Relaxed surfaces of Tl3Si26 (P3m1)

Miller indices refer to the conventional cell with roughly a = 3.8 Å, c = 48.5 Å. A slab's termination, or an adsorbate's site, needn't be the most stable one. Unless it was free, the lattice is the bulk crystal's, which may come from another functional.

A (0001) slab (26 Si and 3 Tl atoms), relaxed in r2SCAN+rVV10 with the first 24 atoms held:
29
Lattice="3.8333 0 0 -1.9167 3.3198 0 0 0 60.2129" pbc="T T F"
Si 0 2.213 12.175
Si 1.917 1.107 12.938
Si 1.917 1.107 15.302
Si 0 0 16.084
Si 0 0 18.439
Si 0 2.213 19.226
Si 0 2.213 21.58
Si 1.917 1.107 22.368
Si 1.917 1.107 24.721
Si 0 0 25.51
Si 0 0 27.863
Si 0 2.213 28.652
Si 0 2.213 31.005
Si 1.917 1.107 31.794
Si 1.917 1.107 34.147
Si 0 0 34.936
Si 0 0 37.289
Si 0 2.213 38.078
Si 0 2.213 40.431
Si 1.917 1.107 41.219
Si 1.917 1.107 43.573
Si 0 0 44.36
Si 0 0 46.716
Si 0 2.213 47.495
Tl 0 0 7.03
Tl 0 2.213 9.5
Si 0 2.213 49.849
Si 1.917 1.107 50.723
Tl 0 2.213 52.986

A (01-14) slab (104 Si and 12 Tl atoms), relaxed in r2SCAN+rVV10 with the first 42 atoms held:
116
Lattice="3.8333 0 0 0 50.1998 0 0 0 26.9896" pbc="T T F"
Si 0 10.292 11.262
Si 1.917 22.53 11.347
Si 1.917 13.615 11.498
Si 0 25.853 11.583
Si 0 16.938 11.734
Si 1.917 29.176 11.819
Si 1.917 20.26 11.97
Si 0 32.498 12.056
Si 0 23.583 12.206
Tl 0 48.833 12.165
Si 1.917 35.821 12.292
Si 1.917 26.906 12.442
Si 0 39.144 12.528
Si 0 30.229 12.678
Si 1.917 42.467 12.764
Si 1.917 33.551 12.914
Si 0 45.788 13
Si 0 36.874 13.15
Si 1.917 6.815 13.363
Si 1.917 40.196 13.387
Tl 0 1.725 13.612
Si 0 10.123 13.603
Si 0 43.512 13.624
Si 1.917 13.441 13.84
Si 1.917 46.898 13.843
Tl 1.917 4.241 14.069
Si 0 16.763 14.077
Si 0 7.844 14.228
Si 1.917 20.086 14.313
Si 1.917 11.171 14.463
Si 0 23.408 14.549
Si 0 14.493 14.699
Si 1.917 26.731 14.785
Si 1.917 17.816 14.935
Si 0 30.054 15.021
Si 0 21.139 15.171
Si 1.917 33.377 15.257
Si 1.917 24.461 15.407
Tl 1.917 49.711 15.366
Si 0 36.699 15.493
Si 0 27.784 15.644
Si 1.917 40.022 15.729
Si 1.917 10.871 6.905
Si 1.917 17.399 7.393
Si 1.917 44.435 7.415
Tl 1.917 3.083 7.534
Si 0 11.895 7.63
Si 0 5.195 7.856
Si 0 7.51 7.918
Si 1.917 24.028 7.882
Si 0 43.151 7.905
Si 1.917 8.851 8.097
Si 0 18.442 8.097
Tl 0 0.402 8.339
Si 0 14.01 8.484
Si 1.917 30.771 8.496
Si 1.917 15.38 8.618
Si 0 25.08 8.57
Tl 1.917 47.396 8.656
Si 0 20.583 8.941
Si 1.917 21.972 9.06
Si 0 31.817 9.273
Si 1.917 37.791 9.282
Si 0 27.21 9.463
Si 1.917 28.615 9.544
Si 0 41.324 9.536
Si 1.917 44.555 9.849
Si 0 34.039 9.904
Si 0 6.231 10.001
Si 1.917 35.443 9.98
Si 0 38.933 10.098
Si 1.917 9.256 10.42
Si 1.917 42.301 10.493
Si 0 12.641 10.565
Si 0 45.789 10.599
Tl 0 3.519 10.754
Tl 1.917 0.987 10.942
Si 1.917 15.861 10.914
Si 0 19.282 11.044
Si 1.917 7.026 11.063
Si 0 43.301 15.912
Si 1.917 31.014 15.998
Si 0 34.452 16.085
Si 1.917 46.523 16.16
Si 1.917 37.675 16.43
Si 0 41.082 16.565
Si 0 7.929 16.652
Si 1.917 11.191 16.703
Tl 0 5.167 16.797
Tl 1.917 2.527 16.931
Si 1.917 44.229 16.867
Si 0 14.508 17.141
Si 0 47.481 17.114
Si 1.917 17.762 17.319
Si 1.917 8.966 17.512
Si 0 19.066 17.592
Si 0 21.395 17.594
Si 0 12.171 17.772
Si 1.917 24.606 17.793
Si 0 28.221 17.967
Si 1.917 15.501 18.105
Si 1.917 29.593 18.076
Si 0 25.869 18.22
Si 0 34.943 18.381
Si 1.917 36.323 18.522
Tl 0 50.009 18.508
Si 1.917 22.332 18.626
Si 1.917 31.807 18.74
Si 0 41.592 18.872
Si 1.917 10.848 19.103
Si 1.917 42.952 19.062
Si 1.917 45.249 19.184
Si 1.917 38.479 19.316
Si 0 46.575 19.349
Si 0 32.841 19.502
Si 0 39.524 20.024

A (01-15) slab (104 Si and 12 Tl atoms), relaxed in r2SCAN+rVV10 with the first 45 atoms held:
116
Lattice="3.8333 0 0 -1.9167 51.1782 0 0 0 26.2773" pbc="T T F"
Si 0 46.061 10.681
Tl 1.917 1.046 10.907
Si 1.917 7.192 11.139
Tl 0 3.586 11.206
Si 0 10.526 11.166
Si 1.917 13.857 11.194
Si 0 17.188 11.221
Si 1.917 20.519 11.249
Si 0 23.85 11.277
Si 1.917 27.181 11.305
Si 0 30.512 11.332
Si 1.917 33.843 11.36
Si 0 37.174 11.388
Si 1.917 40.504 11.416
Si 0 43.828 11.446
Si 1.917 47.222 11.452
Tl 1.917 50.125 12.797
Si 1.917 7.187 13.481
Si 0 10.504 13.513
Si 1.917 13.83 13.543
Si 0 17.16 13.571
Si 1.917 20.491 13.598
Si 0 23.822 13.626
Si 1.917 27.153 13.654
Si 0 30.484 13.682
Si 1.917 33.815 13.709
Si 0 37.146 13.737
Si 1.917 40.477 13.765
Si 0 43.809 13.792
Si 1.917 47.138 13.821
Tl 0 2.122 14.047
Tl 1.917 4.662 14.346
Si 0 8.268 14.28
Si 1.917 11.603 14.306
Si 0 14.934 14.334
Si 1.917 18.265 14.362
Si 0 21.596 14.39
Si 1.917 24.927 14.417
Si 0 28.258 14.445
Si 1.917 31.589 14.473
Si 0 34.92 14.5
Si 1.917 38.251 14.528
Si 0 41.581 14.556
Si 1.917 44.905 14.586
Si 0 48.299 14.593
Si 1.917 4.577 6.675
Si 1.917 10.88 6.787
Si 1.917 17.423 6.9
Si 0 27.521 6.937
Si 0 34.094 7.064
Si 0 40.889 7.297
Si 0 11.935 7.467
Si 1.917 24.3 7.532
Si 0 18.501 7.555
Si 1.917 28.563 7.601
Si 0 5.411 7.728
Si 1.917 35.176 7.735
Tl 1.917 51.128 7.998
Si 0 7.67 8.056
Si 1.917 8.972 8.137
Si 0 25.498 8.133
Si 1.917 41.983 8.054
Si 0 14.099 8.164
Si 1.917 15.461 8.22
Si 0 20.704 8.207
Tl 1.917 2.545 8.285
Si 1.917 22.065 8.266
Si 1.917 30.732 8.312
Si 1.917 37.395 8.343
Si 0 32.106 8.351
Si 0 38.773 8.403
Si 1.917 44.25 8.394
Si 0 45.601 8.352
Tl 0 48.883 9.607
Si 0 6.286 10.116
Si 0 12.824 10.315
Si 1.917 9.425 10.424
Si 0 19.483 10.372
Si 1.917 16.069 10.478
Si 1.917 22.732 10.538
Si 0 26.043 10.473
Si 1.917 29.48 10.476
Si 1.917 36.139 10.506
Si 0 32.718 10.608
Si 1.917 42.769 10.56
Si 0 39.38 10.676
Tl 1.917 0.897 16.214
Si 0 9.076 16.542
Si 1.917 10.458 16.492
Si 0 15.727 16.56
Si 1.917 17.123 16.557
Si 0 22.33 16.616
Si 1.917 23.719 16.61
Si 1.917 32.425 16.72
Si 0 33.798 16.703
Si 0 40.374 16.745
Si 0 28.878 16.764
Si 1.917 38.99 16.757
Si 1.917 45.54 16.832
Si 0 46.862 16.76
Si 0 49.156 16.878
Si 1.917 12.64 17.227
Si 1.917 30.14 17.232
Si 1.917 19.292 17.349
Tl 1.917 3.906 17.359
Si 1.917 25.875 17.374
Tl 0 6.492 17.501
Si 0 35.964 17.517
Si 0 42.533 17.499
Si 1.917 50.281 17.652
Si 0 13.738 17.854
Si 0 20.383 17.963
Si 0 26.909 18.066
Si 1.917 37.049 18.119
Si 1.917 43.601 18.165
Tl 0 1.532 19.221

A (01-15) slab (104 Si and 12 Tl atoms), relaxed in r2SCAN+rVV10 with the first 58 atoms held:
116
Lattice="3.8333 0 0 -1.9167 51.1782 0 0 0 25.6167" pbc="T T F"
Tl 0 44.741 10.34
Si 0 1.804 11.024
Si 1.917 5.121 11.057
Si 0 8.447 11.086
Si 1.917 11.777 11.114
Si 0 15.108 11.142
Si 1.917 18.439 11.17
Si 0 21.77 11.198
Si 1.917 25.101 11.225
Si 0 28.432 11.253
Si 1.917 31.763 11.281
Si 0 35.094 11.308
Si 1.917 38.425 11.336
Si 0 41.754 11.364
Tl 0 47.917 11.591
Si 1.917 2.885 11.823
Si 0 6.22 11.85
Si 1.917 9.55 11.878
Si 0 12.881 11.905
Si 1.917 16.212 11.933
Tl 1.917 50.457 11.89
Si 0 19.543 11.961
Si 1.917 22.874 11.989
Si 0 26.205 12.016
Si 1.917 29.536 12.044
Si 0 32.867 12.072
Si 1.917 36.197 12.1
Si 0 39.521 12.13
Si 1.917 42.915 12.136
Tl 1.917 45.818 13.481
Si 1.917 2.881 14.164
Si 0 6.197 14.197
Si 1.917 9.524 14.226
Si 0 12.853 14.255
Si 1.917 16.184 14.282
Si 0 19.515 14.31
Si 1.917 22.846 14.338
Si 0 26.177 14.366
Si 1.917 29.508 14.393
Si 0 32.839 14.421
Si 1.917 36.171 14.449
Si 0 39.502 14.476
Si 1.917 42.831 14.505
Tl 1.917 48.994 14.731
Tl 1.917 0.355 15.03
Si 0 3.962 14.964
Si 1.917 7.296 14.99
Si 0 10.627 15.018
Si 1.917 13.958 15.046
Si 0 17.289 15.073
Si 1.917 20.62 15.101
Si 0 23.951 15.129
Si 1.917 27.282 15.157
Si 0 30.613 15.184
Si 1.917 33.944 15.212
Si 0 37.274 15.24
Si 1.917 40.598 15.27
Si 0 43.992 15.276
Tl 1.917 43.529 7.286
Si 1.917 0.626 7.536
Si 1.917 7.213 7.707
Si 1.917 13.92 7.749
Si 1.917 20.617 7.809
Si 1.917 27.318 7.866
Si 1.917 34.022 7.917
Si 1.917 40.788 8.1
Si 0 10.471 8.535
Si 0 3.759 8.571
Si 0 17.167 8.585
Si 0 23.867 8.637
Si 0 1.458 8.652
Si 1.917 5.061 8.693
Si 0 8.171 8.682
Si 1.917 11.769 8.733
Si 0 14.865 8.74
Si 0 30.571 8.689
Si 0 37.277 8.717
Tl 1.917 47.038 8.668
Si 1.917 18.464 8.782
Si 0 21.563 8.799
Si 1.917 25.163 8.832
Si 0 28.263 8.859
Si 1.917 31.866 8.884
Si 0 34.964 8.918
Si 1.917 38.563 8.927
Si 0 41.812 9.043
Tl 0 49.641 9.015
Tl 0 46.82 16.391
Si 0 4.033 17.325
Si 1.917 7.619 17.421
Si 0 10.644 17.396
Si 1.917 5.327 17.463
Si 1.917 14.227 17.451
Si 0 17.268 17.46
Si 1.917 20.849 17.501
Si 0 23.888 17.521
Si 1.917 11.936 17.584
Si 1.917 27.469 17.551
Si 0 30.51 17.584
Si 1.917 34.092 17.6
Si 0 37.115 17.64
Tl 0 1.271 17.668
Si 1.917 18.557 17.65
Si 1.917 25.174 17.709
Si 1.917 40.688 17.656
Si 0 43.704 17.684
Si 1.917 31.795 17.761
Si 1.917 38.392 17.833
Si 1.917 45.064 17.817
Tl 0 49.825 17.883
Si 0 8.53 18.437
Si 0 15.141 18.462
Si 0 21.759 18.516
Si 0 28.379 18.567
Si 0 34.988 18.634
Si 0 41.592 18.658

A (01-14) slab (104 Si and 12 Tl atoms), relaxed in r2SCAN+rVV10 with the first 44 atoms held:
116
Lattice="3.8333 0 0 0 50.1998 0 0 0 27.686" pbc="T T F"
Si 0 10.292 11.502
Si 1.917 22.53 11.587
Si 1.917 13.615 11.738
Si 0 25.853 11.823
Si 0 16.938 11.974
Si 1.917 29.176 12.06
Si 1.917 20.26 12.21
Si 0 32.498 12.296
Si 0 23.583 12.446
Tl 0 48.833 12.405
Si 1.917 35.821 12.532
Si 1.917 26.906 12.682
Si 0 39.144 12.768
Si 0 30.229 12.918
Si 1.917 42.467 13.004
Si 1.917 33.551 13.154
Si 0 45.788 13.24
Si 0 36.874 13.39
Si 1.917 6.815 13.603
Si 1.917 40.196 13.627
Si 0 10.123 13.843
Tl 0 1.725 13.852
Si 0 43.512 13.865
Si 1.917 13.441 14.08
Si 1.917 46.898 14.083
Tl 1.917 4.241 14.309
Si 0 16.763 14.317
Si 0 7.844 14.468
Si 1.917 20.086 14.553
Si 1.917 11.171 14.703
Si 0 23.408 14.789
Si 0 14.493 14.939
Si 1.917 26.731 15.025
Si 1.917 17.816 15.175
Si 0 30.054 15.261
Si 0 21.139 15.411
Si 1.917 33.377 15.497
Si 1.917 24.461 15.648
Tl 1.917 49.711 15.606
Si 0 36.699 15.733
Si 0 27.784 15.884
Si 1.917 40.022 15.969
Si 1.917 31.107 16.12
Si 0 43.345 16.205
Si 1.917 4.446 6.823
Si 1.917 10.887 7.113
Si 1.917 17.375 7.641
Si 0 5.309 7.848
Si 0 11.903 7.841
Si 1.917 23.965 8.099
Si 0 7.593 8.167
Tl 1.917 2.269 8.288
Si 1.917 8.899 8.345
Si 0 18.423 8.326
Tl 0 49.854 8.439
Si 1.917 30.554 8.578
Si 0 13.998 8.735
Si 0 25.018 8.768
Si 1.917 15.358 8.865
Si 1.917 37.115 8.973
Si 0 20.555 9.191
Si 0 31.615 9.231
Si 1.917 21.932 9.307
Si 0 38.16 9.612
Si 0 27.126 9.703
Tl 1.917 47.439 9.703
Si 1.917 28.518 9.79
Si 0 6.208 10.186
Si 0 33.729 10.168
Si 1.917 35.127 10.261
Si 0 40.256 10.607
Si 1.917 41.629 10.646
Si 1.917 9.265 10.656
Si 0 12.633 10.811
Si 1.917 43.935 10.798
Si 0 45.304 10.88
Tl 1.917 0.871 11.07
Tl 0 3.551 11.112
Si 1.917 15.864 11.154
Si 1.917 7.011 11.271
Si 0 19.27 11.291
Si 0 34.455 16.33
Si 1.917 46.563 16.478
Si 1.917 37.688 16.647
Si 0 8.549 16.779
Si 1.917 9.925 16.81
Si 0 41.089 16.791
Si 0 47.783 17.15
Si 0 15.164 17.21
Si 1.917 44.246 17.21
Tl 1.917 3.34 17.266
Si 1.917 16.56 17.301
Tl 0 5.912 17.46
Si 1.917 12.049 17.704
Si 0 21.801 17.682
Si 1.917 23.197 17.772
Tl 0 0.828 18.098
Si 1.917 18.68 18.223
Si 0 28.429 18.152
Si 1.917 29.82 18.241
Si 0 13.105 18.387
Si 0 35.006 18.617
Si 1.917 25.319 18.689
Si 1.917 36.38 18.744
Si 0 19.749 18.872
Si 0 41.483 19.096
Si 1.917 31.934 19.155
Si 0 26.381 19.347
Si 1.917 42.812 19.251
Si 0 48.076 19.497
Si 1.917 38.483 19.651
Si 1.917 49.45 19.716
Si 0 32.982 19.836
Si 1.917 44.996 19.862
Si 0 39.506 20.365
Si 0 46.014 20.591

A (01-16) slab (104 Si and 12 Tl atoms), relaxed in r2SCAN+rVV10 with the first 47 atoms held:
116
Lattice="3.8333 0 0 0 52.3492 0 0 0 26.6827" pbc="T T F"
Si 1.917 24.469 11.13
Si 0 38.918 11.168
Si 0 21.142 11.302
Si 1.917 35.598 11.337
Si 1.917 17.816 11.474
Si 0 32.272 11.509
Si 0 14.489 11.647
Si 1.917 28.946 11.681
Si 1.917 11.162 11.819
Si 0 25.619 11.853
Si 0 7.837 11.99
Si 1.917 22.293 12.026
Tl 1.917 45.284 12.139
Si 1.917 4.515 12.16
Si 0 18.966 12.198
Si 0 1.202 12.327
Si 1.917 15.639 12.37
Si 0 12.312 12.542
Si 1.917 8.986 12.714
Si 0 5.659 12.886
Si 1.917 2.329 13.06
Tl 1.917 48.529 13.197
Si 1.917 42.364 13.34
Tl 0 51.083 13.343
Si 0 39.039 13.511
Si 1.917 35.712 13.684
Si 0 32.386 13.856
Si 1.917 29.059 14.028
Si 0 43.569 14.041
Si 0 25.732 14.2
Si 1.917 40.181 14.238
Si 1.917 22.405 14.372
Si 0 36.861 14.408
Si 0 19.079 14.544
Si 1.917 33.535 14.579
Si 1.917 15.752 14.717
Si 0 30.209 14.751
Si 0 12.426 14.889
Si 1.917 26.882 14.923
Si 1.917 9.1 15.06
Si 0 23.556 15.096
Si 0 5.778 15.231
Tl 0 46.547 15.209
Si 1.917 20.229 15.268
Si 1.917 2.465 15.397
Si 0 16.902 15.44
Si 1.917 13.576 15.612
Si 0 35.731 7.195
Si 0 28.899 7.397
Si 0 22.304 7.63
Si 1.917 36.869 7.887
Si 1.917 30.031 7.985
Si 1.917 39.154 8.121
Si 0 40.501 8.054
Si 1.917 12.157 8.171
Si 1.917 23.377 8.273
Si 0 33.68 8.428
Si 1.917 5.639 8.459
Si 1.917 32.292 8.454
Si 1.917 19.112 8.615
Si 0 13.279 8.704
Si 0 26.972 8.791
Tl 0 43.679 8.769
Si 1.917 25.587 8.863
Si 0 20.395 9.02
Si 1.917 51.725 8.975
Si 0 6.734 9.07
Si 1.917 16.862 9.281
Si 0 15.491 9.381
Si 1.917 10.297 9.64
Si 0 8.92 9.734
Si 0 0.252 9.975
Si 0 2.519 10.046
Si 1.917 3.827 9.95
Tl 0 47.017 10.203
Si 1.917 37.808 10.35
Tl 1.917 49.51 10.33
Si 0 41.091 10.373
Si 1.917 31.187 10.69
Si 0 34.43 10.66
Si 0 27.773 10.99
Si 1.917 42.364 10.956
Si 0 10.278 15.757
Si 1.917 6.879 16.03
Si 0 3.625 16.123
Tl 0 49.729 16.301
Tl 1.917 52.29 16.275
Si 1.917 40.616 16.526
Si 0 44.093 16.493
Si 0 41.864 16.624
Si 0 35.622 16.662
Si 1.917 34.28 16.774
Si 0 29.146 17.014
Si 1.917 27.784 17.117
Si 1.917 45.323 17.108
Si 0 37.793 17.237
Si 0 24.303 17.385
Si 1.917 19.141 17.525
Si 0 17.759 17.618
Si 0 31.349 17.669
Si 0 11.16 17.946
Si 1.917 12.553 17.874
Si 1.917 25.558 17.873
Si 1.917 38.812 17.994
Si 1.917 21.333 18.172
Si 1.917 5.82 18.256
Si 1.917 32.45 18.266
Si 0 4.449 18.384
Tl 1.917 47.848 18.381
Si 1.917 14.77 18.522
Si 1.917 8.072 18.736
Si 0 22.408 18.783
Tl 0 1.711 19.01
Si 0 15.893 19.076
Si 0 9.214 19.311
Tl 1.917 51.166 19.25

A (01-16) slab (104 Si and 12 Tl atoms), relaxed in r2SCAN+rVV10 with the first 48 atoms held:
116
Lattice="3.8333 0 0 0 52.3492 0 0 0 27.8842" pbc="T T F"
Si 0 41.101 11.472
Si 1.917 37.776 11.643
Si 0 34.449 11.815
Si 1.917 31.122 11.987
Si 0 27.796 12.159
Si 1.917 42.306 12.172
Si 1.917 24.469 12.332
Si 0 38.918 12.37
Si 0 21.142 12.504
Si 1.917 35.598 12.539
Si 1.917 17.816 12.676
Si 0 32.272 12.711
Si 0 14.489 12.848
Si 1.917 28.946 12.883
Si 1.917 11.162 13.02
Si 0 25.619 13.055
Si 0 7.837 13.192
Si 1.917 22.293 13.227
Tl 1.917 45.284 13.34
Si 1.917 4.515 13.362
Si 0 18.966 13.399
Si 0 1.202 13.528
Si 1.917 15.639 13.571
Si 0 12.312 13.744
Si 1.917 8.986 13.916
Si 0 5.659 14.088
Si 1.917 2.329 14.261
Tl 1.917 48.529 14.398
Si 1.917 42.364 14.542
Tl 0 51.083 14.544
Si 0 39.039 14.713
Si 1.917 35.712 14.885
Si 0 32.386 15.057
Si 1.917 29.059 15.229
Si 0 43.569 15.242
Si 0 25.732 15.402
Si 1.917 40.181 15.44
Si 1.917 22.405 15.574
Si 0 36.861 15.609
Si 0 19.079 15.746
Si 1.917 33.535 15.781
Si 1.917 15.752 15.918
Si 0 30.209 15.953
Si 0 12.426 16.09
Si 1.917 26.882 16.125
Si 1.917 9.1 16.262
Si 0 23.556 16.297
Si 0 5.778 16.432
Tl 1.917 42.431 8.106
Si 1.917 31.961 8.289
Si 1.917 25.4 8.715
Si 0 33.073 8.798
Si 1.917 18.774 9.063
Si 0 26.534 9.224
Si 0 40.291 9.197
Si 1.917 38.943 9.26
Si 1.917 12.162 9.383
Si 1.917 36.639 9.415
Si 0 35.274 9.535
Si 0 19.909 9.578
Si 1.917 5.651 9.651
Si 1.917 30.15 9.819
Si 0 13.29 9.922
Si 0 28.75 9.896
Si 1.917 51.791 10.133
Si 0 22.125 10.241
Si 1.917 23.522 10.161
Si 0 6.747 10.261
Tl 0 44.168 10.444
Si 1.917 16.89 10.503
Si 0 15.498 10.587
Si 1.917 10.3 10.842
Si 0 8.926 10.94
Si 1.917 3.846 11.15
Si 0 0.286 11.155
Si 0 2.543 11.262
Tl 0 47.177 11.417
Tl 1.917 49.63 11.555
Si 1.917 20.176 16.531
Si 1.917 2.472 16.62
Si 0 16.931 16.623
Tl 0 47.146 16.596
Si 1.917 13.522 16.879
Si 0 10.277 16.961
Si 1.917 6.879 17.225
Tl 1.917 52.256 17.22
Si 0 3.634 17.321
Si 0 44.339 17.435
Si 1.917 38.905 17.749
Si 0 37.58 17.824
Si 1.917 41.162 17.861
Si 1.917 32.484 18.042
Si 0 31.097 18.127
Tl 0 49.906 18.06
Si 1.917 45.572 18.157
Si 1.917 25.879 18.389
Si 0 24.483 18.469
Si 0 42.253 18.505
Si 1.917 34.67 18.731
Si 0 17.808 18.823
Si 1.917 19.202 18.781
Si 1.917 28.095 19.043
Si 1.917 12.527 19.125
Si 0 11.137 19.165
Si 0 35.768 19.326
Si 1.917 21.44 19.375
Si 1.917 5.852 19.458
Si 0 4.485 19.571
Si 0 29.225 19.578
Si 1.917 14.763 19.707
Si 0 22.581 19.891
Si 1.917 8.089 19.998
Tl 0 1.818 20.184
Si 0 15.902 20.231
Tl 1.917 51.522 20.493
Si 0 9.223 20.562

A (01-13) slab (104 Si and 12 Tl atoms), relaxed in r2SCAN+rVV10 with the first 67 atoms held:
116
Lattice="3.8333 0 0 -1.9167 49.4255 0 0 0 30.5634" pbc="T T F"
Si 0 32.442 11.817
Si 1.917 38.048 11.794
Si 0 10.008 11.913
Si 1.917 15.613 11.89
Tl 1.917 47.74 12.059
Si 0 41.349 12.244
Si 0 18.914 12.341
Si 1.917 35.742 12.268
Si 1.917 13.308 12.364
Si 0 39.042 12.719
Si 1.917 44.647 12.695
Si 0 16.608 12.815
Si 1.917 22.214 12.791
Si 0 25.515 13.242
Si 1.917 42.335 13.171
Si 1.917 19.909 13.266
Si 0 45.701 13.608
Tl 0 1.306 13.703
Si 0 23.209 13.716
Si 1.917 28.815 13.693
Si 1.917 6.402 13.785
Si 0 32.116 14.144
Si 0 9.687 14.239
Si 1.917 26.51 14.167
Tl 1.917 3.787 14.323
Si 0 29.81 14.618
Si 1.917 35.416 14.594
Si 0 7.372 14.715
Si 1.917 12.983 14.69
Si 0 38.717 15.045
Si 0 16.282 15.141
Si 1.917 33.111 15.069
Si 1.917 10.677 15.165
Tl 0 48.409 15.311
Si 0 36.411 15.519
Si 1.917 42.018 15.496
Si 0 13.977 15.616
Si 1.917 19.583 15.592
Si 0 45.316 15.947
Si 0 22.883 16.043
Si 1.917 39.711 15.97
Si 1.917 17.277 16.066
Si 0 43.004 16.423
Si 0 20.578 16.517
Si 1.917 26.184 16.494
Si 0 29.484 16.945
Si 1.917 46.37 16.86
Tl 1.917 1.975 16.955
Si 0 7.071 17.036
Si 1.917 23.878 16.968
Si 0 27.179 17.419
Si 1.917 32.785 17.395
Si 1.917 10.356 17.49
Tl 0 4.456 17.574
Si 0 36.085 17.846
Si 0 13.652 17.942
Si 1.917 30.479 17.87
Si 1.917 8.041 17.966
Si 0 33.78 18.32
Si 1.917 39.386 18.297
Si 0 11.346 18.416
Si 1.917 16.951 18.393
Tl 1.917 49.078 18.563
Si 0 42.687 18.748
Si 0 20.252 18.844
Si 1.917 37.08 18.771
Si 1.917 14.646 18.867
Si 1.917 4.674 6.622
Tl 1.917 1.859 6.976
Si 0 5.89 7.095
Si 1.917 11.361 7.929
Si 0 7.807 8.423
Si 1.917 9.133 8.698
Si 1.917 18.106 8.814
Si 0 12.263 8.934
Tl 0 3.762 9.073
Si 0 14.558 9.167
Tl 0 0.438 9.474
Si 1.917 15.836 9.535
Si 1.917 24.791 9.745
Si 0 18.933 9.92
Si 0 21.246 10.061
Si 0 6.219 10.225
Si 1.917 22.515 10.426
Si 0 25.623 10.841
Si 1.917 31.488 10.848
Si 0 27.939 10.945
Si 1.917 9.035 11.043
Tl 1.917 2.417 11.347
Si 1.917 29.188 11.33
Si 0 12.341 11.391
Si 1.917 6.738 11.471
Si 0 34.698 11.62
Si 0 17.963 19.229
Si 0 40.384 19.225
Si 1.917 45.962 19.189
Si 1.917 21.47 19.264
Si 1.917 23.766 19.369
Si 1.917 43.65 19.696
Si 0 26.778 19.782
Si 1.917 28.029 20.128
Si 0 47.02 20.124
Si 1.917 30.331 20.259
Si 0 24.54 20.498
Si 0 33.334 20.687
Si 1.917 34.589 21.017
Si 1.917 36.894 21.152
Tl 1.917 0.447 21.339
Si 0 31.096 21.393
Si 0 39.886 21.587
Si 1.917 41.132 21.928
Si 1.917 43.434 22.076
Si 0 37.65 22.292
Si 1.917 47.754 22.426
Si 0 46.39 22.495
Si 0 44.18 23.215

A (01-13) slab (104 Si and 12 Tl atoms), relaxed in r2SCAN+rVV10 with the first 67 atoms held:
116
Lattice="3.8333 0 0 -1.9167 49.4255 0 0 0 30.482" pbc="T T F"
Si 0 32.442 11.736
Si 1.917 38.048 11.712
Si 0 10.008 11.832
Si 1.917 15.613 11.808
Tl 1.917 47.74 11.978
Si 1.917 35.742 12.186
Si 0 41.349 12.163
Si 1.917 13.308 12.283
Si 0 18.914 12.259
Si 0 39.042 12.637
Si 1.917 44.647 12.614
Si 0 16.608 12.733
Si 1.917 22.214 12.71
Si 1.917 42.335 13.09
Si 1.917 19.909 13.184
Si 0 25.515 13.161
Si 0 45.701 13.527
Tl 0 1.306 13.622
Si 0 23.209 13.635
Si 1.917 28.815 13.611
Si 1.917 6.402 13.703
Si 1.917 26.51 14.086
Si 0 32.116 14.062
Tl 1.917 3.787 14.241
Si 0 9.687 14.157
Si 0 29.81 14.536
Si 1.917 35.416 14.513
Si 0 7.372 14.633
Si 1.917 12.983 14.609
Si 1.917 33.111 14.987
Si 0 38.717 14.964
Si 1.917 10.677 15.083
Si 0 16.282 15.06
Tl 0 48.409 15.229
Si 0 36.411 15.438
Si 1.917 42.018 15.414
Si 0 13.977 15.534
Si 1.917 19.583 15.511
Si 1.917 39.711 15.889
Si 0 45.316 15.866
Si 1.917 17.277 15.985
Si 0 22.883 15.962
Si 0 43.004 16.341
Si 0 20.578 16.436
Si 1.917 26.184 16.412
Si 1.917 46.37 16.779
Tl 1.917 1.975 16.874
Si 1.917 23.878 16.887
Si 0 29.484 16.863
Si 0 7.071 16.955
Si 0 27.179 17.337
Si 1.917 32.785 17.314
Si 1.917 10.356 17.409
Tl 0 4.456 17.493
Si 1.917 30.479 17.788
Si 0 36.085 17.765
Si 1.917 8.041 17.885
Si 0 13.652 17.861
Si 0 33.78 18.239
Si 1.917 39.386 18.215
Si 0 11.346 18.335
Si 1.917 16.951 18.312
Tl 1.917 49.078 18.481
Si 1.917 37.08 18.69
Si 0 42.687 18.666
Si 1.917 14.646 18.786
Si 0 20.252 18.762
Si 1.917 4.386 6.919
Si 0 5.661 7.257
Tl 1.917 1.587 7.444
Si 1.917 11.262 7.816
Si 0 7.714 8.35
Si 1.917 9.042 8.617
Si 1.917 18.026 8.73
Si 0 12.175 8.805
Si 0 14.453 9.108
Tl 0 3.586 9.356
Si 1.917 15.747 9.461
Si 1.917 24.747 9.666
Si 0 18.873 9.824
Si 0 21.186 9.977
Si 0 6.155 10.195
Si 1.917 22.462 10.345
Si 0 25.594 10.754
Si 1.917 31.472 10.781
Si 0 27.913 10.857
Tl 1.917 1.561 11.005
Si 1.917 9.027 10.963
Si 1.917 29.165 11.247
Si 0 12.354 11.289
Si 1.917 6.735 11.403
Si 0 34.7 11.529
Si 0 17.963 19.146
Si 0 40.385 19.135
Si 1.917 45.965 19.114
Si 1.917 21.471 19.18
Si 1.917 23.769 19.288
Si 1.917 43.645 19.619
Si 0 26.784 19.701
Si 1.917 28.036 20.048
Si 0 46.993 20.058
Tl 0 2.879 20.171
Si 1.917 30.339 20.18
Si 0 24.544 20.416
Si 0 33.348 20.605
Si 1.917 34.605 20.94
Si 1.917 36.91 21.074
Tl 1.917 0.31 21.253
Si 0 31.108 21.312
Si 0 39.912 21.494
Si 1.917 41.154 21.855
Si 1.917 43.455 22.005
Si 0 37.675 22.209
Si 0 46.448 22.41
Si 1.917 47.823 22.564
Si 0 44.229 23.106
